Relaxed crystal structures

BaSrInSbO6 (F-43m), relaxed in r2SCAN:
{"group": "F-43m", "cell": {"a": 8.225}, "sites": [["Ba", "4a", 0, 0, 0], ["Sr", "4b", 0.5, 0.5, 0.5], ["In", "4c", 0.25, 0.25, 0.25], ["Sb", "4d", 0.75, 0.75, 0.75], ["O", "24g", 0.5093, 0.25, 0.25]]}

Ba5Sb2O2 (P4/mmm), relaxed in r2SCAN:
{"group": "P4/mmm", "cell": {"a": 5.366, "c": 10.545}, "sites": [["Ba", "1a", 0, 0, 0], ["Ba", "4i", 0, 0.5, 0.2818], ["Sb", "1c", 0.5, 0.5, 0], ["Sb", "1d", 0.5, 0.5, 0.5], ["O", "2g", 0, 0, 0.2425]]}

Ba5Sb2O2 (Ima2), relaxed in r2SCAN:
{"group": "Ima2", "cell": {"a": 22.242, "b": 7.597, "c": 7.509}, "sites": [["Sb", "8c", 0.1115, 0.0045, 0.492], ["O", "4a", 0, 0, 0], ["O", "4b", 0.25, 0.9266, 0.9677], ["Ba", "8c", 0.9955, 0.2524, 0.2471], ["Ba", "8c", 0.1431, 0.0314, 0.0143], ["Ba", "4b", 0.25, 0.8672, 0.6292]]}

BaO (Fm-3m), relaxed in r2SCAN:
{"group": "Fm-3m", "cell": {"a": 5.545}, "sites": [["Ba", "4a", 0, 0, 0], ["O", "4b", 0.5, 0.5, 0.5]]}

Mg3ZnO4 (I4/mmm), relaxed in r2SCAN:
{"group": "I4/mmm", "cell": {"a": 4.213, "c": 8.445}, "sites": [["Zn", "2a", 0, 0, 0], ["Mg", "2b", 0, 0, 0.5], ["Mg", "4d", 0, 0.5, 0.25], ["O", "4c", 0, 0.5, 0], ["O", "4e", 0, 0, 0.2546]]}
